Relaxed surfaces of GeSi (F-43m)

Miller indices refer to the conventional cell with roughly a = 5.5 Å. A slab's termination, or an adsorbate's site, needn't be the most stable one. Unless it was free, the lattice is the bulk crystal's, which may come from another functional.

A (311) slab (24 Ge and 24 Si atoms), relaxed in r2SCAN+rVV10 with the first 14 atoms held:
48
Lattice="6.7748 0 0 2.2583 7.4898 0 0 0 33.9141" pbc="T T F"
Si 5.646 0.34 14.038
Si 6.775 4.085 14.038
Ge 5.646 2.383 15.289
Ge 6.775 6.128 15.289
Si 3.387 3.064 15.706
Si 4.517 6.809 15.706
Ge 2.258 1.362 16.957
Ge 3.387 5.107 16.957
Si 6.775 2.043 17.374
Si 7.904 5.788 17.374
Ge 5.646 0.34 18.625
Ge 6.775 4.085 18.625
Si 3.387 1.021 19.042
Si 4.517 4.766 19.042
Ge 6.991 1.105 6.937
Si 4.904 0.557 7.83
Si 6.581 3.689 7.949
Ge 5.788 6.166 8.408
Ge 4.341 2.711 8.591
Si 3.45 7.23 8.817
Si 1.98 3.559 9.124
Ge 1.151 1.665 10.332
Ge 2.298 5.61 10.262
Si 5.6 2.33 10.697
Si 6.774 6.142 10.664
Ge 5.678 4.407 11.93
Ge 4.474 0.665 11.971
Si 3.426 5.146 12.334
Si 2.25 1.382 12.424
Ge 2.27 3.451 13.612
Ge 3.39 7.154 13.635
Ge 3.393 3.062 20.313
Ge 4.502 6.813 20.258
Si 7.902 3.747 20.725
Si 2.258 7.486 20.704
Ge 6.793 2.024 21.971
Ge 7.887 5.803 21.958
Si 5.629 6.512 22.342
Si 4.542 2.693 22.404
Ge 4.508 4.775 23.552
Ge 3.384 1.027 23.684
Si 2.29 5.487 24.04
Si 1.067 1.702 24.123
Ge 7.77 3.872 25.19
Si 5.844 5.199 25.502
Ge 2.442 7.397 25.488
Si 6.661 7.484 25.624
Ge 4.683 6.754 27.03
